Relaxed structures: SrAuSi

In SrAuSi, every Sr atom was replaced by Ca or Ba. Each began in the structure of SrAuSi, and the atoms and the lattice relaxed within its symmetry.

SrAuSi (P-6m2), relaxed in optPBE-vdW (VASP):
{"group": "P-6m2", "cell": {"a": 4.345, "c": 4.599}, "sites": [["Au", "1d", "1/3", "2/3", 0.5], ["Si", "1f", "2/3", "1/3", 0.5], ["Sr", "1a", 0, 0, 0]]}

SrAuSi (P-6m2), relaxed in LDA (GPAW):
{"group": "P-6m2", "cell": {"a": 4.236, "c": 4.507}, "sites": [["Au", "1d", "1/3", "2/3", 0.5], ["Si", "1f", "2/3", "1/3", 0.5], ["Sr", "1a", 0, 0, 0]]}

SrAuSi (P-6m2), relaxed in rSCAN (VASP):
{"group": "P-6m2", "cell": {"a": 4.286, "c": 4.63}, "sites": [["Au", "1d", "1/3", "2/3", 0.5], ["Si", "1f", "2/3", "1/3", 0.5], ["Sr", "1a", 0, 0, 0]]}

SrAuSi (P-6m2), relaxed in HSE06 (our DFT code):
{"group": "P-6m2", "cell": {"a": 4.3, "c": 4.605}, "sites": [["Au", "1d", "1/3", "2/3", 0.5], ["Si", "1f", "2/3", "1/3", 0.5], ["Sr", "1a", 0, 0, 0]]}

SrAuSi (P-6m2), relaxed in HSEsol (our DFT code):
{"group": "P-6m2", "cell": {"a": 4.263, "c": 4.553}, "sites": [["Au", "1d", "1/3", "2/3", 0.5], ["Si", "1f", "2/3", "1/3", 0.5], ["Sr", "1a", 0, 0, 0]]}

SrAuSi (P-6m2), relaxed in rev-vdW-DF2 (CP2K):
{"group": "P-6m2", "cell": {"a": 4.294, "c": 4.586}, "sites": [["Au", "1d", "1/3", "2/3", 0.5], ["Si", "1f", "2/3", "1/3", 0.5], ["Sr", "1a", 0, 0, 0]]}

CaAuSi (P-6m2), relaxed in r2SCAN (our DFT code):
{"group": "P-6m2", "cell": {"a": 4.311, "c": 3.986}, "sites": [["Au", "1d", "1/3", "2/3", 0.5], ["Ca", "1a", 0, 0, 0], ["Si", "1f", "2/3", "1/3", 0.5]]}

CaAuSi (P-6m2), relaxed in PBEsol (our DFT code) (doubtful: it relaxed to a cell whose proportions differ from the given one's by over 8%):
{"group": "P-6m2", "cell": {"a": 4.351, "c": 3.719}, "sites": [["Au", "1d", "1/3", "2/3", 0.5], ["Ca", "1a", 0, 0, 0], ["Si", "1f", "2/3", "1/3", 0.5]]}

CaAuSi (P-6m2), relaxed in optPBE-vdW (VASP):
{"group": "P-6m2", "cell": {"a": 4.42, "c": 3.8}, "sites": [["Au", "1d", "1/3", "2/3", 0.5], ["Ca", "1a", 0, 0, 0], ["Si", "1f", "2/3", "1/3", 0.5]]}

CaAuSi (P-6m2), relaxed in LDA (GPAW) (doubtful: it relaxed to a cell whose proportions differ from the given one's by over 8%):
{"group": "P-6m2", "cell": {"a": 4.325, "c": 3.654}, "sites": [["Au", "1d", "1/3", "2/3", 0.5], ["Ca", "1a", 0, 0, 0], ["Si", "1f", "2/3", "1/3", 0.5]]}

CaAuSi (P-6m2), relaxed in rSCAN (VASP):
{"group": "P-6m2", "cell": {"a": 4.321, "c": 3.964}, "sites": [["Au", "1d", "1/3", "2/3", 0.5], ["Ca", "1a", 0, 0, 0], ["Si", "1f", "2/3", "1/3", 0.5]]}

CaAuSi (P-6m2), relaxed in HSE06 (our DFT code):
{"group": "P-6m2", "cell": {"a": 4.341, "c": 3.934}, "sites": [["Au", "1d", "1/3", "2/3", 0.5], ["Ca", "1a", 0, 0, 0], ["Si", "1f", "2/3", "1/3", 0.5]]}

CaAuSi (P-6m2), relaxed in HSEsol (our DFT code) (doubtful: it relaxed to a cell whose proportions differ from the given one's by over 8%):
{"group": "P-6m2", "cell": {"a": 4.413, "c": 3.536}, "sites": [["Au", "1d", "1/3", "2/3", 0.5], ["Ca", "1a", 0, 0, 0], ["Si", "1f", "2/3", "1/3", 0.5]]}

CaAuSi (P-6m2), relaxed in rev-vdW-DF2 (CP2K):
{"group": "P-6m2", "cell": {"a": 4.375, "c": 3.751}, "sites": [["Au", "1d", "1/3", "2/3", 0.5], ["Ca", "1a", 0, 0, 0], ["Si", "1f", "2/3", "1/3", 0.5]]}

BaAuSi (P-6m2), relaxed in optPBE-vdW (VASP):
{"group": "P-6m2", "cell": {"a": 4.401, "c": 4.964}, "sites": [["Au", "1d", "1/3", "2/3", 0.5], ["Ba", "1a", 0, 0, 0], ["Si", "1f", "2/3", "1/3", 0.5]]}

BaAuSi (P-6m2), relaxed in LDA (GPAW):
{"group": "P-6m2", "cell": {"a": 4.276, "c": 4.89}, "sites": [["Au", "1d", "1/3", "2/3", 0.5], ["Ba", "1a", 0, 0, 0], ["Si", "1f", "2/3", "1/3", 0.5]]}

BaAuSi (P-6m2), relaxed in rSCAN (VASP):
{"group": "P-6m2", "cell": {"a": 4.343, "c": 4.996}, "sites": [["Au", "1d", "1/3", "2/3", 0.5], ["Ba", "1a", 0, 0, 0], ["Si", "1f", "2/3", "1/3", 0.5]]}

BaAuSi (P-6m2), relaxed in HSE06 (our DFT code):
{"group": "P-6m2", "cell": {"a": 4.334, "c": 5.032}, "sites": [["Au", "1d", "1/3", "2/3", 0.5], ["Ba", "1a", 0, 0, 0], ["Si", "1f", "2/3", "1/3", 0.5]]}

BaAuSi (P-6m2), relaxed in HSEsol (our DFT code):
{"group": "P-6m2", "cell": {"a": 4.292, "c": 4.974}, "sites": [["Au", "1d", "1/3", "2/3", 0.5], ["Ba", "1a", 0, 0, 0], ["Si", "1f", "2/3", "1/3", 0.5]]}

BaAuSi (P-6m2), relaxed in rev-vdW-DF2 (CP2K):
{"group": "P-6m2", "cell": {"a": 4.347, "c": 4.963}, "sites": [["Au", "1d", "1/3", "2/3", 0.5], ["Ba", "1a", 0, 0, 0], ["Si", "1f", "2/3", "1/3", 0.5]]}

CaAuSi (P-6m2), held on the lattice of SrAuSi, relaxed in r2SCAN (our DFT code):
{"group": "P-6m2", "cell": {"a": 4.283, "c": 4.635}, "sites": [["Au", "1d", "1/3", "2/3", 0.5], ["Ca", "1a", 0, 0, 0], ["Si", "1f", "2/3", "1/3", 0.5]]}

CaAuSi (P-6m2), held on the lattice of SrAuSi, relaxed in PBEsol (our DFT code):
{"group": "P-6m2", "cell": {"a": 4.256, "c": 4.572}, "sites": [["Au", "1d", "1/3", "2/3", 0.5], ["Ca", "1a", 0, 0, 0], ["Si", "1f", "2/3", "1/3", 0.5]]}

CaAuSi (P-6m2), held on the lattice of SrAuSi, relaxed in optPBE-vdW (VASP):
{"group": "P-6m2", "cell": {"a": 4.345, "c": 4.599}, "sites": [["Au", "1d", "1/3", "2/3", 0.5], ["Ca", "1a", 0, 0, 0], ["Si", "1f", "2/3", "1/3", 0.5]]}

CaAuSi (P-6m2), held on the lattice of SrAuSi, relaxed in LDA (GPAW):
{"group": "P-6m2", "cell": {"a": 4.236, "c": 4.507}, "sites": [["Au", "1d", "1/3", "2/3", 0.5], ["Ca", "1a", 0, 0, 0], ["Si", "1f", "2/3", "1/3", 0.5]]}

CaAuSi (P-6m2), held on the lattice of SrAuSi, relaxed in rSCAN (VASP):
{"group": "P-6m2", "cell": {"a": 4.286, "c": 4.63}, "sites": [["Au", "1d", "1/3", "2/3", 0.5], ["Ca", "1a", 0, 0, 0], ["Si", "1f", "2/3", "1/3", 0.5]]}

CaAuSi (P-6m2), held on the lattice of SrAuSi, relaxed in HSE06 (our DFT code):
{"group": "P-6m2", "cell": {"a": 4.3, "c": 4.604}, "sites": [["Au", "1d", "1/3", "2/3", 0.5], ["Ca", "1a", 0, 0, 0], ["Si", "1f", "2/3", "1/3", 0.5]]}

CaAuSi (P-6m2), held on the lattice of SrAuSi, relaxed in HSEsol (our DFT code):
{"group": "P-6m2", "cell": {"a": 4.263, "c": 4.553}, "sites": [["Au", "1d", "1/3", "2/3", 0.5], ["Ca", "1a", 0, 0, 0], ["Si", "1f", "2/3", "1/3", 0.5]]}

CaAuSi (P-6m2), held on the lattice of SrAuSi, relaxed in rev-vdW-DF2 (CP2K):
{"group": "P-6m2", "cell": {"a": 4.294, "c": 4.585}, "sites": [["Au", "1d", "1/3", "2/3", 0.5], ["Ca", "1a", 0, 0, 0], ["Si", "1f", "2/3", "1/3", 0.5]]}
